Relaxed structures from a DFT study of interstitial C at the coincidence interface of B20 CoSi(001) with two sheets of graphene

They can include metastable forms and reference structures, such as a clean host or a free molecule. Learned potentials proposed many of the starting structures, and made any amorphous part.

A periodic cell (1 C, 64 Co and 64 Si atoms), relaxed in r2SCAN+rVV10:
129
Lattice="0 8.7481 8.7481 8.7481 0 8.7481 8.7481 8.7481 0" pbc="T T T"
Si 5.045 5.072 1.51
Si 9.422 9.441 1.515
Co 1.541 2.833 1.551
Co 5.892 7.223 1.562
Co 3.728 3.747 2.832
Co 8.097 8.116 2.831
Si 2.863 1.514 2.876
Si 7.232 5.892 2.873
Co 5.007 1.559 3.737
Si 1.498 3.686 3.69
Si 5.87 3.706 3.688
Co 4.995 5.946 3.737
Co 9.379 5.928 3.736
Si 5.871 8.078 3.707
Si 10.24 8.075 3.696
Co 9.379 10.303 3.738
Si 3.686 2.88 5.049
Co 2.815 5.013 5.021
Co 7.196 5.023 5.009
Co 7.205 9.394 5.021
Co 11.568 9.397 5.011
Si 3.704 7.201 5.125
Si 8.065 7.252 5.06
Si 8.061 11.629 5.059
Co 5.922 2.84 5.914
Si 5.065 5.066 5.875
Si 9.431 5.062 5.873
Co 1.522 7.217 5.94
Co 5.933 7.204 5.938
Co 10.288 7.207 5.921
Si 5.11 9.446 5.935
Si 9.428 9.44 5.877
Si 13.799 9.443 5.874
Co 5.932 11.597 5.935
Co 10.29 11.587 5.919
Si 9.42 13.803 5.89
Si 7.239 1.512 7.244
Co 8.114 3.742 7.196
Co 3.732 3.761 7.172
Si 7.25 5.883 7.243
Si 11.611 5.888 7.247
Co 8.106 8.119 7.202
Co 12.478 8.117 7.194
Si 11.618 10.267 7.213
Co 8.093 12.498 7.203
Si 2.861 5.89 7.25
Co 3.75 8.094 7.251
Si 7.246 10.267 7.253
Si 5.888 3.707 8.046
Si 10.236 12.464 8.048
Co 9.376 1.561 8.127
Si 10.248 3.701 8.068
Co 5.011 5.938 8.111
Co 9.382 5.927 8.105
Co 13.75 5.936 8.119
Si 1.495 8.082 8.084
Si 5.886 8.067 8.083
Si 10.241 8.071 8.058
Si 14.614 8.074 8.063
Co 5.027 10.31 8.14
Co 9.377 10.314 8.091
Co 13.767 10.313 8.089
Si 5.87 12.457 8.074
Co 9.375 14.692 8.103
Co 11.595 9.413 9.316
Si 12.457 11.72 9.325
Si 8.053 2.879 9.433
Co 7.195 5.021 9.382
Co 11.567 5.027 9.394
Si 8.056 7.25 9.426
Si 12.421 7.26 9.429
Co 2.818 9.399 9.411
Co 7.193 9.397 9.391
Co 15.946 9.395 9.388
Si 3.688 11.636 9.446
Si 8.048 11.634 9.424
Co 7.185 13.783 9.396
Co 11.564 13.797 9.381
Si 8.05 16.001 9.441
Si 3.684 7.255 9.451
Si 9.421 5.051 10.242
Si 13.834 9.414 10.227
Si 9.424 9.451 10.223
Co 10.269 11.634 10.238
Si 9.416 13.832 10.248
Si 13.807 13.832 10.245
Co 5.917 7.209 10.3
Co 10.281 7.192 10.29
Si 5.052 9.441 10.264
Co 5.915 11.592 10.301
Co 14.658 11.593 10.286
Co 10.28 15.964 10.305
Si 11.895 10.476 11.291
Co 8.094 3.734 11.57
Si 7.22 5.872 11.616
Si 11.6 5.879 11.629
Co 3.727 8.12 11.583
Co 8.071 8.106 11.56
Co 12.422 8.155 11.622
Si 7.214 10.256 11.614
Si 15.992 10.263 11.617
Co 8.097 12.5 11.563
Co 12.498 12.54 11.579
Si 11.603 14.654 11.628
C 11.02 9.404 12.332
Si 5.863 8.07 12.445
Si 10.244 12.449 12.428
Si 14.636 12.459 12.444
Co 9.344 5.861 12.487
Si 10.098 7.904 12.504
Co 9.316 10.33 12.463
Co 13.805 10.313 12.502
Co 13.75 14.68 12.488
Si 8.024 7.242 13.823
Co 7.184 9.388 13.769
Si 8.055 11.63 13.807
Si 12.45 11.615 13.838
Co 11.569 13.763 13.764
Co 15.939 13.771 13.771
Si 12.426 16 13.808
Co 11.691 9.353 14.005
Si 13.795 13.813 14.63
Si 9.4 9.444 14.666
Co 10.294 11.563 14.669
Co 14.647 15.952 14.677
Co 8.087 8.109 15.967
Co 12.477 12.502 15.967
Si 15.976 14.635 16.002
Si 11.622 10.288 16.067

A periodic cell (64 Co and 64 Si atoms), relaxed in r2SCAN+rVV10:
128
Lattice="0 8.7481 8.7481 8.7481 0 8.7481 8.7481 8.7481 0" pbc="T T T"
Si 5.052 5.069 1.506
Si 9.427 9.444 1.506
Co 1.544 2.836 1.552
Co 5.918 7.21 1.552
Co 3.731 3.748 2.827
Co 8.105 8.122 2.827
Si 2.865 1.515 2.873
Si 7.24 5.889 2.873
Co 5.006 1.561 3.739
Si 1.498 3.702 3.693
Si 5.872 3.702 3.693
Co 5.006 5.935 3.739
Co 9.38 5.935 3.739
Si 5.872 8.076 3.692
Si 10.246 8.076 3.693
Co 9.38 10.309 3.739
Co 2.819 5.023 5.014
Co 7.193 5.023 5.014
Co 7.193 9.397 5.014
Co 11.567 9.397 5.014
Si 3.685 2.882 5.06
Si 3.685 7.256 5.06
Si 8.059 7.256 5.06
Si 8.059 11.63 5.06
Co 5.918 2.836 5.926
Si 5.052 5.069 5.88
Si 9.427 5.069 5.88
Co 1.544 7.21 5.926
Co 5.918 7.21 5.926
Co 10.292 7.21 5.926
Si 5.053 9.444 5.88
Si 9.427 9.444 5.88
Si 13.801 9.444 5.88
Co 5.918 11.584 5.926
Co 10.292 11.584 5.926
Si 9.427 13.818 5.88
Si 7.239 1.515 7.247
Co 3.731 3.748 7.201
Co 8.105 3.748 7.201
Si 2.865 5.889 7.247
Si 7.239 5.889 7.247
Si 11.614 5.889 7.247
Co 3.731 8.122 7.201
Co 8.105 8.122 7.201
Co 12.479 8.122 7.201
Si 7.239 10.263 7.247
Si 11.614 10.263 7.247
Co 8.105 12.496 7.201
Co 9.38 1.561 8.113
Si 5.872 3.702 8.067
Si 10.246 3.702 8.067
Co 5.006 5.935 8.113
Co 9.38 5.935 8.113
Co 13.754 5.935 8.113
Si 1.498 8.076 8.067
Si 5.872 8.076 8.067
Si 10.246 8.076 8.067
Si 14.62 8.076 8.067
Co 5.006 10.309 8.113
Co 9.38 10.309 8.113
Co 13.755 10.309 8.113
Si 5.872 12.45 8.067
Si 10.246 12.45 8.067
Co 9.38 14.683 8.113
Si 8.059 2.882 9.434
Co 7.193 5.023 9.388
Co 11.567 5.023 9.388
Si 3.685 7.256 9.434
Si 8.059 7.256 9.434
Si 12.433 7.256 9.434
Co 2.819 9.397 9.388
Co 7.193 9.397 9.388
Co 11.568 9.397 9.388
Co 15.942 9.397 9.388
Si 3.685 11.63 9.434
Si 8.059 11.63 9.434
Si 12.433 11.63 9.434
Co 7.193 13.771 9.388
Co 11.567 13.771 9.388
Si 8.059 16.005 9.434
Si 9.427 5.069 10.254
Co 5.918 7.21 10.3
Co 10.292 7.21 10.3
Si 5.052 9.444 10.254
Si 9.427 9.444 10.254
Si 13.801 9.444 10.254
Co 5.918 11.584 10.3
Co 10.292 11.585 10.3
Co 14.666 11.584 10.3
Si 9.427 13.818 10.254
Si 13.801 13.818 10.254
Co 10.292 15.958 10.3
Co 8.105 3.748 11.575
Si 7.239 5.889 11.621
Si 11.614 5.889 11.621
Co 3.731 8.122 11.575
Co 8.105 8.122 11.575
Co 12.479 8.122 11.575
Si 7.239 10.263 11.621
Si 11.614 10.263 11.621
Si 15.988 10.263 11.621
Co 8.105 12.496 11.575
Co 12.479 12.496 11.575
Si 11.614 14.637 11.621
Si 5.872 8.076 12.441
Si 10.246 8.076 12.441
Si 10.246 12.45 12.441
Si 14.62 12.45 12.441
Co 9.38 5.935 12.487
Co 9.38 10.309 12.487
Co 13.754 10.309 12.487
Co 13.755 14.683 12.487
Si 8.059 7.256 13.808
Co 7.193 9.397 13.762
Co 11.568 9.398 13.763
Si 8.059 11.63 13.808
Si 12.433 11.63 13.809
Co 11.567 13.771 13.762
Co 15.942 13.771 13.762
Si 12.433 16.005 13.808
Si 9.427 9.444 14.628
Si 13.801 13.818 14.628
Co 10.292 11.584 14.674
Co 14.666 15.959 14.674
Co 8.105 8.122 15.949
Co 12.479 12.496 15.949
Si 11.614 10.263 15.995
Si 15.988 14.637 15.995

A periodic cell (1 C, 64 Co and 64 Si atoms), relaxed in r2SCAN+rVV10:
129
Lattice="0 8.7481 8.7481 8.7481 0 8.7481 8.7481 8.7481 0" pbc="T T T"
Co 0.635 0.633 0.638
Co 5.011 5.007 0.635
Co 3.731 2.815 1.542
Co 8.107 7.198 1.545
Co 1.538 3.729 2.821
Co 5.925 3.719 2.815
Si 5.043 5.851 2.839
Co 5.92 8.1 2.818
Co 10.295 8.106 2.827
Si 9.428 10.246 2.87
Co 2.817 1.536 3.734
Si 3.669 3.667 3.673
Co 2.812 5.923 3.725
Co 7.201 5.919 3.693
Si 8.063 8.068 3.683
Co 7.197 10.296 3.733
Si 5.755 7.227 4.944
Co 5.008 0.629 5.015
Si 5.853 2.834 5.047
Co 0.631 5.009 5.012
Co 4.952 4.95 4.956
Co 9.377 5.023 5.026
Co 5.022 9.375 5.029
Co 9.384 9.377 5.013
Si 10.284 7.247 5.053
Si 10.247 11.613 5.055
Si 7.229 4.939 5.758
Co 3.721 2.81 5.928
Co 8.102 2.812 5.923
Si 2.836 5.041 5.857
Co 3.689 7.199 5.924
Co 12.484 7.198 5.926
Si 11.618 9.427 5.879
Si 7.245 9.485 5.881
Co 8.115 11.584 5.926
Co 8.148 7.255 5.965
C 6.542 6.54 6.546
Co 5.921 3.687 7.205
Co 10.298 3.727 7.2
Si 4.94 5.753 7.233
Si 9.487 5.875 7.248
Co 1.542 8.105 7.203
Co 10.308 8.114 7.209
Co 14.668 8.102 7.202
Si 13.799 10.233 7.248
Si 9.441 10.259 7.248
Co 5.922 12.483 7.203
Co 10.295 12.48 7.205
Si 9.423 14.623 7.244
Co 5.961 8.146 7.26
Si 5.049 10.282 7.253
Co 7.199 1.54 8.111
Si 8.07 3.678 8.067
Co 2.814 5.918 8.106
Co 11.585 5.921 8.119
Si 3.679 8.061 8.073
Si 8.13 8.128 8.133
Si 12.445 8.062 8.072
Co 2.823 10.293 8.111
Co 7.205 10.306 8.12
Co 11.575 10.286 8.117
Si 8.068 12.443 8.068
Si 12.429 12.406 8.084
Co 7.199 14.666 8.108
Co 7.257 5.96 8.152
Si 10.248 2.864 9.432
Co 5.025 5.02 9.381
Co 9.379 5.007 9.388
Si 10.261 7.243 9.445
Si 14.625 7.239 9.427
Co 5.009 9.382 9.383
Co 9.415 9.413 9.418
Co 13.765 9.383 9.396
Si 5.875 11.616 9.432
Si 10.257 11.625 9.438
Si 14.628 11.612 9.44
Co 9.392 13.763 9.388
Si 10.247 15.992 9.434
Si 5.877 7.243 9.491
Si 7.244 13.797 10.238
Co 8.108 2.821 10.298
Si 7.249 5.047 10.288
Si 11.615 5.05 10.251
Co 3.729 7.195 10.301
Co 8.116 7.204 10.312
Co 12.482 7.2 10.299
Si 2.866 9.426 10.252
Si 7.245 9.44 10.265
Si 11.627 9.432 10.261
Si 15.993 9.428 10.251
Co 8.113 11.573 10.292
Co 12.485 11.577 10.302
Si 11.621 13.802 10.254
Si 9.429 5.873 11.621
Co 5.922 8.113 11.589
Co 10.288 8.111 11.579
Si 5.052 10.245 11.618
Si 13.804 10.248 11.624
Si 9.434 10.255 11.631
Co 10.298 12.483 11.582
Co 14.664 12.477 11.582
Si 9.436 14.626 11.618
Si 13.805 14.623 11.627
Si 8.064 8.066 12.448
Si 12.408 8.078 12.432
Si 8.08 12.427 12.412
Si 12.44 12.438 12.443
Si 16.811 12.434 12.441
Si 12.437 16.809 12.44
Co 7.199 5.92 12.488
Co 7.202 10.293 12.486
Co 11.579 10.296 12.489
Co 11.579 14.663 12.482
Si 10.234 7.242 13.803
Co 9.384 9.39 13.768
Si 10.25 11.619 13.808
Si 14.624 11.621 13.809
Co 13.762 13.76 13.766
Si 14.624 15.988 13.81
Si 7.241 9.421 14.629
Si 11.614 9.435 14.632
Si 11.623 13.803 14.628
Si 15.989 13.805 14.628
Co 8.104 7.197 14.671
Co 12.478 11.577 14.668
Si 9.43 10.245 15.997
Si 13.807 14.622 15.993
Si 12.436 12.435 16.815
Si 16.809 16.807 16.813

A periodic cell (61 C, 48 Co and 48 Si atoms), relaxed in r2SCAN+rVV10 with the first 46 atoms held:
157
Lattice="8.7486 0 0 0 8.7486 0 1.9064 1.4703 21.3063" pbc="T T T"
C 3.593 1.201 15.536
C 2.238 1.596 15.544
C 1.842 2.95 15.548
C 3.99 8.596 15.549
C 5.925 1.786 15.564
C 4.571 2.179 15.555
C 8.259 2.369 15.584
C 6.903 2.764 15.576
C 9.238 3.348 15.565
C 4.177 3.535 15.566
C 2.821 3.928 15.556
C 6.508 4.119 15.555
C 5.155 4.514 15.559
C 8.843 4.702 15.559
C 7.488 5.097 15.554
C 2.426 5.284 15.564
C 9.821 5.679 15.573
C 4.761 5.868 15.554
C 3.407 6.262 15.568
C 7.092 6.451 15.572
C 5.738 6.847 15.556
C 9.427 7.034 15.595
C 8.072 7.43 15.605
C 3.01 7.617 15.573
C 1.655 8.012 15.579
C 5.343 8.201 15.555
C 7.677 8.786 15.586
C 6.32 9.18 15.57
C 10.008 9.366 15.568
C 8.655 9.762 15.577
Co 3.533 2.921 18.769
Co 7.903 2.899 18.754
Si 2.714 5.113 18.761
Si 7.092 5.099 18.757
Co 3.523 7.294 18.759
Co 7.903 7.28 18.751
Si 2.715 9.491 18.763
Si 7.088 9.472 18.757
Si 5.713 2.848 19.347
Si 10.085 2.848 19.347
Si 5.711 7.226 19.334
Si 10.083 7.224 19.342
Co 4.876 5.074 19.565
Co 9.248 5.068 19.566
Co 4.873 9.445 19.571
Co 9.249 9.444 19.57
Co 3.855 0.491 0.417
Co 8.228 0.492 0.417
Si 2.976 2.719 0.363
Si 7.349 2.718 0.366
Co 3.856 4.864 0.415
Co 8.229 4.866 0.415
Si 2.976 7.091 0.364
Si 7.349 7.091 0.366
Co 1.655 1.404 1.701
Co 6.028 1.4 1.701
Si 0.787 3.548 1.747
Si 5.163 3.544 1.749
Co 1.654 5.777 1.7
Co 6.028 5.773 1.7
Si 0.787 7.923 1.746
Si 5.162 7.919 1.746
Si 3.797 1.358 2.556
Si 8.168 1.36 2.556
Co 2.928 3.591 2.603
Co 7.301 3.592 2.606
Si 3.795 5.73 2.553
Si 8.169 5.732 2.553
Co 2.925 7.967 2.603
Co 7.298 7.969 2.604
Si 1.607 0.545 3.927
Si 5.981 0.541 3.933
Co 0.735 2.684 3.882
Co 5.116 2.679 3.889
Si 1.61 4.917 3.925
Si 5.982 4.907 3.933
Co 5.112 7.046 3.879
Co 0.736 7.056 3.878
Si 2.979 2.726 4.737
Si 2.97 7.1 4.734
Si 7.347 7.102 4.734
Co 3.837 0.497 4.788
Co 8.215 0.507 4.787
Si 7.344 2.731 4.756
Co 3.844 4.864 4.787
Co 8.217 4.876 4.786
Co 1.661 1.423 6.063
Co 6.019 1.394 6.078
Si 0.801 3.572 6.109
Co 1.663 5.79 6.062
Co 6.041 5.771 6.065
Si 0.791 7.947 6.11
Si 5.146 7.897 6.095
Si 5.173 3.547 6.155
Si 3.788 1.356 6.945
Si 8.162 1.396 6.936
Co 2.946 3.572 6.939
Si 3.792 5.716 6.922
Si 8.18 5.761 6.917
Co 2.91 7.963 6.932
Co 7.298 7.971 6.916
Co 7.304 3.619 6.958
Co 0.809 2.713 8.205
Co 5.122 7.005 8.226
Co 0.774 7.097 8.223
Co 5.198 2.579 8.316
Si 5.87 9.081 8.34
Si 1.664 4.938 8.433
Si 1.566 9.296 8.431
Si 6.037 4.915 8.52
Co 3.834 4.826 9.028
Si 2.978 7.004 9.041
Si 7.353 7.051 9.049
Co 8.1 9.253 9.045
Si 2.975 2.666 9.054
Co 8.266 4.992 9.053
Co 3.724 9.216 9.058
Si 7.606 2.95 9.196
C 6.505 1.591 9.475
C 3.742 4.78 12.235
C 2.386 5.175 12.24
C 3.555 1.092 12.268
C 5.888 1.676 12.342
C 9.574 1.864 12.303
C 8.22 2.258 12.349
C 3.159 2.447 12.273
C 1.804 2.843 12.271
C 5.491 3.029 12.318
C 4.138 3.424 12.272
C 7.823 3.612 12.319
C 6.468 4.009 12.316
C 1.408 4.197 12.26
C 8.803 4.592 12.274
C 6.074 5.363 12.29
C 4.721 5.759 12.26
C 8.408 5.947 12.276
C 7.052 6.342 12.293
C 1.991 6.529 12.252
C 9.386 6.926 12.273
C 4.326 7.113 12.272
C 2.971 7.507 12.26
C 6.658 7.696 12.306
C 5.304 8.091 12.293
C 8.991 8.28 12.3
C 7.637 8.676 12.335
C 2.575 8.863 12.264
C 1.221 9.258 12.288
C 4.91 9.445 12.296
C 7.242 1.28 12.371
Si 3.523 2.021 20.863
Si 7.896 2.016 20.859
Co 2.641 4.164 20.854
Co 7.017 4.158 20.853
Si 3.523 6.396 20.858
Si 7.896 6.391 20.856
Co 2.64 8.536 20.853
Co 7.016 8.53 20.852

A periodic cell (61 C, 48 Co and 48 Si atoms), relaxed in r2SCAN+rVV10 with the first 46 atoms held:
157
Lattice="8.7486 0 0 0 8.7486 0 1.9064 1.4703 21.3063" pbc="T T T"
C 3.593 1.201 15.536
C 2.238 1.596 15.544
C 1.842 2.95 15.548
C 3.99 8.596 15.549
C 5.925 1.786 15.564
C 4.571 2.179 15.555
C 8.259 2.369 15.584
C 6.903 2.764 15.576
C 9.238 3.348 15.565
C 4.177 3.535 15.566
C 2.821 3.928 15.556
C 6.508 4.119 15.555
C 5.155 4.514 15.559
C 8.843 4.702 15.559
C 7.488 5.097 15.554
C 2.426 5.284 15.564
C 9.821 5.679 15.573
C 4.761 5.868 15.554
C 3.407 6.262 15.568
C 7.092 6.451 15.572
C 5.738 6.847 15.556
C 9.427 7.034 15.595
C 8.072 7.43 15.605
C 3.01 7.617 15.573
C 1.655 8.012 15.579
C 5.343 8.201 15.555
C 7.677 8.786 15.586
C 6.32 9.18 15.57
C 10.008 9.366 15.568
C 8.655 9.762 15.577
Co 3.533 2.921 18.769
Co 7.903 2.899 18.754
Si 2.714 5.113 18.761
Si 7.092 5.099 18.757
Co 3.523 7.294 18.759
Co 7.903 7.28 18.751
Si 2.715 9.491 18.763
Si 7.088 9.472 18.757
Si 5.713 2.848 19.347
Si 10.085 2.848 19.347
Si 5.711 7.226 19.334
Si 10.083 7.224 19.342
Co 4.876 5.074 19.565
Co 9.248 5.068 19.566
Co 4.873 9.445 19.571
Co 9.249 9.444 19.57
Co 3.853 0.488 0.416
Co 8.228 0.488 0.416
Si 2.974 2.716 0.363
Si 7.348 2.714 0.364
Co 3.854 4.862 0.414
Co 8.228 4.861 0.415
Si 2.974 7.088 0.364
Si 7.348 7.088 0.364
Co 1.651 1.397 1.702
Co 6.026 1.397 1.699
Si 0.786 3.541 1.749
Si 5.159 3.541 1.745
Co 1.652 5.77 1.7
Co 6.026 5.771 1.698
Si 0.785 7.916 1.746
Si 5.159 7.916 1.744
Si 3.791 1.354 2.555
Si 8.168 1.352 2.555
Co 2.925 3.586 2.605
Co 7.299 3.585 2.602
Si 3.792 5.726 2.552
Si 8.166 5.724 2.552
Co 2.922 7.963 2.604
Co 7.296 7.961 2.602
Si 1.603 0.533 3.931
Si 5.977 0.537 3.925
Co 0.738 2.671 3.887
Co 5.105 2.676 3.88
Si 1.605 4.9 3.931
Si 5.98 4.909 3.923
Co 0.734 7.039 3.877
Co 5.107 7.048 3.876
Si 7.349 2.715 4.734
Si 2.969 7.093 4.733
Si 7.339 7.09 4.732
Co 3.838 0.499 4.785
Co 8.207 0.487 4.785
Si 2.966 2.723 4.754
Co 3.839 4.868 4.785
Co 8.214 4.854 4.784
Co 1.64 1.382 6.075
Co 6.029 1.412 6.061
Si 5.169 3.562 6.107
Co 1.663 5.761 6.063
Co 6.031 5.78 6.061
Si 0.768 7.885 6.093
Si 5.16 7.937 6.109
Si 0.794 3.537 6.151
Si 8.155 1.34 6.941
Si 3.782 1.387 6.933
Co 7.314 3.557 6.936
Si 3.8 5.749 6.921
Si 8.161 5.704 6.915
Co 7.278 7.947 6.931
Co 2.922 7.96 6.917
Co 2.925 3.61 6.956
Co 5.175 2.704 8.204
Co 0.744 6.991 8.224
Co 5.141 7.085 8.224
Co 0.813 2.564 8.306
Si 1.488 9.066 8.33
Si 6.029 4.925 8.431
Si 5.933 9.285 8.429
Si 1.661 4.903 8.514
Si 7.343 2.643 9.048
Co 8.208 4.804 9.009
Si 7.348 6.979 9.036
Co 3.717 9.254 9.046
Co 3.88 4.982 9.066
Si 2.974 7.046 9.055
Co 8.092 9.189 9.052
Si 3.222 2.938 9.196
C 2.112 1.582 9.458
C 3.645 1.186 12.329
C 7.333 1.376 12.286
C 5.978 1.771 12.291
C 9.666 1.959 12.324
C 8.313 2.354 12.306
C 3.25 2.541 12.335
C 1.895 2.938 12.328
C 5.583 3.125 12.297
C 4.229 3.519 12.307
C 7.915 3.709 12.287
C 6.56 4.104 12.286
C 1.501 4.291 12.297
C 8.895 4.687 12.275
C 3.833 4.874 12.28
C 2.477 5.269 12.291
C 6.165 5.457 12.278
C 4.812 5.854 12.276
C 8.499 6.042 12.272
C 7.144 6.436 12.272
C 2.083 6.623 12.295
C 9.478 7.019 12.283
C 4.417 7.207 12.297
C 3.062 7.602 12.312
C 6.748 7.791 12.267
C 5.394 8.185 12.285
C 9.084 8.375 12.282
C 7.728 8.77 12.265
C 2.667 8.957 12.331
C 1.313 9.353 12.321
C 5 9.54 12.295
Si 3.522 2.018 20.862
Si 7.895 2.014 20.858
Co 2.64 4.162 20.854
Co 7.015 4.156 20.852
Si 3.522 6.393 20.858
Si 7.895 6.389 20.855
Co 2.639 8.534 20.853
Co 7.014 8.529 20.851

A periodic cell (61 C, 48 Co and 48 Si atoms), relaxed in r2SCAN+rVV10 with the first 46 atoms held:
157
Lattice="8.7486 0 0 0 8.7486 0 1.9064 1.4703 21.3063" pbc="T T T"
C 3.593 1.201 15.536
C 2.238 1.596 15.544
C 1.842 2.95 15.548
C 3.99 8.596 15.549
C 5.925 1.786 15.564
C 4.571 2.179 15.555
C 8.259 2.369 15.584
C 6.903 2.764 15.576
C 9.238 3.348 15.565
C 4.177 3.535 15.566
C 2.821 3.928 15.556
C 6.508 4.119 15.555
C 5.155 4.514 15.559
C 8.843 4.702 15.559
C 7.488 5.097 15.554
C 2.426 5.284 15.564
C 9.821 5.679 15.573
C 4.761 5.868 15.554
C 3.407 6.262 15.568
C 7.092 6.451 15.572
C 5.738 6.847 15.556
C 9.427 7.034 15.595
C 8.072 7.43 15.605
C 3.01 7.617 15.573
C 1.655 8.012 15.579
C 5.343 8.201 15.555
C 7.677 8.786 15.586
C 6.32 9.18 15.57
C 10.008 9.366 15.568
C 8.655 9.762 15.577
Co 3.533 2.921 18.769
Co 7.903 2.899 18.754
Si 2.714 5.113 18.761
Si 7.092 5.099 18.757
Co 3.523 7.294 18.759
Co 7.903 7.28 18.751
Si 2.715 9.491 18.763
Si 7.088 9.472 18.757
Si 5.713 2.848 19.347
Si 10.085 2.848 19.347
Si 5.711 7.226 19.334
Si 10.083 7.224 19.342
Co 4.876 5.074 19.565
Co 9.248 5.068 19.566
Co 4.873 9.445 19.571
Co 9.249 9.444 19.57
Co 3.859 0.489 0.416
Co 8.233 0.487 0.417
Si 2.979 2.717 0.363
Si 7.354 2.716 0.364
Co 3.858 4.864 0.415
Co 8.232 4.863 0.416
Si 2.979 7.09 0.365
Si 7.353 7.089 0.364
Co 1.66 1.398 1.702
Co 6.034 1.398 1.699
Si 0.793 3.544 1.746
Si 5.167 3.545 1.744
Co 1.659 5.772 1.702
Co 6.035 5.773 1.699
Si 0.795 7.917 1.75
Si 5.167 7.917 1.746
Si 3.801 1.354 2.553
Si 8.176 1.353 2.553
Co 2.931 3.591 2.604
Co 7.306 3.589 2.602
Si 3.8 5.73 2.555
Si 8.178 5.728 2.555
Co 2.934 7.962 2.606
Co 7.308 7.961 2.602
Si 1.617 0.528 3.932
Si 5.993 0.537 3.924
Co 0.747 2.668 3.878
Co 5.119 2.677 3.877
Si 1.616 4.911 3.933
Si 5.99 4.914 3.926
Co 0.751 7.048 3.888
Co 5.117 7.053 3.88
Si 2.983 2.723 4.733
Si 7.354 2.72 4.732
Si 7.363 7.093 4.734
Co 3.852 0.497 4.786
Co 8.228 0.483 4.785
Co 3.851 4.877 4.787
Co 8.222 4.865 4.787
Si 2.98 7.1 4.755
Co 1.679 1.389 6.064
Co 6.047 1.41 6.06
Si 0.785 3.516 6.095
Si 5.177 3.567 6.109
Co 1.658 5.761 6.079
Co 6.048 5.79 6.062
Si 5.186 7.94 6.106
Si 0.81 7.914 6.154
Si 8.178 1.335 6.914
Si 3.817 1.381 6.919
Co 2.939 3.591 6.917
Co 7.296 3.581 6.931
Si 8.177 5.72 6.944
Si 3.801 5.764 6.937
Co 7.331 7.933 6.935
Co 2.943 7.987 6.959
Co 0.765 2.62 8.224
Co 5.163 2.716 8.224
Co 5.196 7.08 8.202
Si 1.517 4.697 8.34
Co 0.838 6.945 8.315
Si 5.959 4.915 8.438
Si 6.048 9.305 8.42
Si 1.679 9.283 8.515
Si 7.371 2.613 9.033
Co 8.221 9.181 9.005
Si 2.997 2.678 9.056
Co 8.124 4.821 9.054
Co 3.746 4.88 9.055
Si 7.362 7.018 9.053
Co 3.904 9.365 9.061
Si 3.251 7.321 9.202
C 2.141 5.965 9.47
C 3.457 1.109 12.283
C 7.146 1.298 12.273
C 5.792 1.694 12.261
C 9.479 1.882 12.29
C 8.125 2.277 12.284
C 3.063 2.464 12.293
C 1.709 2.86 12.292
C 5.396 3.047 12.274
C 4.042 3.442 12.293
C 7.729 3.631 12.269
C 6.373 4.026 12.276
C 1.314 4.214 12.303
C 8.709 4.61 12.274
C 3.645 4.796 12.313
C 2.291 5.192 12.34
C 5.979 5.38 12.284
C 4.625 5.775 12.301
C 8.313 5.965 12.29
C 6.957 6.359 12.283
C 9.291 6.942 12.324
C 4.229 7.129 12.315
C 2.874 7.525 12.342
C 6.561 7.713 12.277
C 5.208 8.107 12.281
C 8.896 8.296 12.301
C 7.541 8.692 12.275
C 2.478 8.879 12.317
C 1.126 9.276 12.306
C 4.813 9.462 12.26
C 1.895 6.546 12.352
Si 3.525 2.019 20.862
Si 7.899 2.015 20.858
Co 2.644 4.162 20.854
Co 7.019 4.157 20.852
Si 3.526 6.395 20.858
Si 7.899 6.391 20.856
Co 2.643 8.535 20.853
Co 7.018 8.53 20.851
